Relaxed structures: P63/mmc Zr(0001) on Im-3m V(110)

6 cells of Zr(0001) on 9 of V(110), with [11-20] along [3-3-1]; the film is strained by +4.9% and −1.1% in the plane and −1.5% along its normal. The learned potential PET-MAD placed the film on the substrate, for up to three pairs of terminations. DFT then relaxed up to 6 Å on each side of the interface, with the rest of the substrate held and the rest of the film rigid, and the same atoms of each slab alone.

The interface (V54Zr30), relaxed in r2SCAN+rVV10:
84
Lattice="-6.0195 2.4322 0 -5.1596 -7.2968 0 0 0 35.84" pbc="T T F"
V -6.877 -6.093 6.532
V -10.317 -3.66 6.532
V -7.737 -3.66 6.532
V -5.157 -3.66 6.532
V -8.597 -1.228 6.532
V -6.017 -1.228 6.532
V -3.437 -1.228 6.532
V -6.877 1.204 6.532
V -4.297 1.204 6.532
V -8.599 -4.874 8.497
V -6.019 -4.874 8.497
V -9.459 -2.441 8.497
V -6.879 -2.441 8.497
V -4.299 -2.441 8.497
V -7.739 -0.009 8.497
V -5.159 -0.009 8.497
V -2.579 -0.009 8.497
V -6.019 2.423 8.497
V -6.88 -6.082 10.631
V -4.3 -6.082 10.631
V -7.74 -3.65 10.631
V -5.16 -3.65 10.631
V -2.581 -3.65 10.631
V -6.02 -1.218 10.631
V -3.44 -1.218 10.631
V -0.861 -1.218 10.631
V -4.3 1.214 10.631
V -8.598 -4.853 12.709
V -6.015 -4.868 12.7
V -3.442 -4.864 12.713
V -6.891 -2.42 12.711
V -4.306 -2.438 12.733
V -1.724 -2.432 12.728
V -5.168 -0.004 12.732
V -2.569 0.002 12.713
V -6.007 2.417 12.723
V -6.865 -6.101 14.795
V -10.31 -3.679 14.828
V -7.757 -3.63 14.816
V -5.169 -3.633 14.815
V -2.605 -3.605 14.828
V -6.037 -1.206 14.826
V -3.446 -1.214 14.813
V -6.869 1.195 14.844
V -4.283 1.178 14.815
V -6 -4.819 16.729
V -8.556 -4.982 16.829
V -7.044 -2.448 16.827
V -2.476 -0.059 16.83
V -11.091 -4.854 16.911
V -3.49 -4.845 16.876
V -4.405 -2.373 16.905
V -1.711 -2.401 16.954
V -5.177 -0.029 16.956
Zr -5.976 -5.151 19.314
Zr -8.997 -3.921 19.286
Zr -3.267 -3.136 19.309
Zr -6.319 -1.856 19.31
Zr -3.497 0.097 19.315
Zr -6.502 1.31 19.371
Zr -4.776 -6.7 21.831
Zr -7.806 -5.542 21.826
Zr -5.129 -3.503 21.829
Zr -8.107 -2.287 21.838
Zr -2.368 -1.486 21.847
Zr -5.345 -0.271 21.841
Zr -5.983 -5.155 24.356
Zr -8.992 -3.939 24.356
Zr -3.26 -3.128 24.356
Zr -6.269 -1.912 24.356
Zr -3.546 0.115 24.356
Zr -6.556 1.331 24.356
Zr -4.834 -6.72 26.936
Zr -7.844 -5.504 26.936
Zr -5.121 -3.477 26.936
Zr -8.131 -2.261 26.936
Zr -2.398 -1.45 26.936
Zr -5.407 -0.234 26.936
Zr -5.986 -5.159 29.332
Zr -8.996 -3.943 29.332
Zr -3.263 -3.132 29.332
Zr -6.273 -1.916 29.332
Zr -3.55 0.111 29.332
Zr -6.559 1.327 29.332

The strained slab of P63/mmc Zr(0001) alone (Zr30), relaxed in r2SCAN+rVV10:
30
Lattice="-6.0195 2.4322 0 -5.1596 -7.2968 0 0 0 23.04" pbc="T T F"
Zr -5.935 -5.159 6.564
Zr -8.945 -3.959 6.553
Zr -3.214 -3.149 6.553
Zr -6.226 -1.914 6.566
Zr -3.5 0.093 6.553
Zr -6.509 1.328 6.565
Zr -4.788 -6.759 8.947
Zr -7.798 -5.555 8.934
Zr -5.076 -3.515 8.946
Zr -8.088 -2.312 8.937
Zr -2.352 -1.501 8.935
Zr -5.361 -0.273 8.947
Zr -5.958 -5.162 11.525
Zr -8.968 -3.946 11.525
Zr -3.235 -3.135 11.525
Zr -6.245 -1.919 11.525
Zr -3.522 0.108 11.525
Zr -6.532 1.324 11.525
Zr -4.81 -6.727 14.105
Zr -7.819 -5.511 14.105
Zr -5.096 -3.484 14.105
Zr -8.106 -2.268 14.105
Zr -2.373 -1.457 14.105
Zr -5.383 -0.241 14.105
Zr -5.962 -5.165 16.501
Zr -8.971 -3.949 16.501
Zr -3.239 -3.139 16.501
Zr -6.248 -1.922 16.501
Zr -3.525 0.105 16.501
Zr -6.535 1.321 16.501
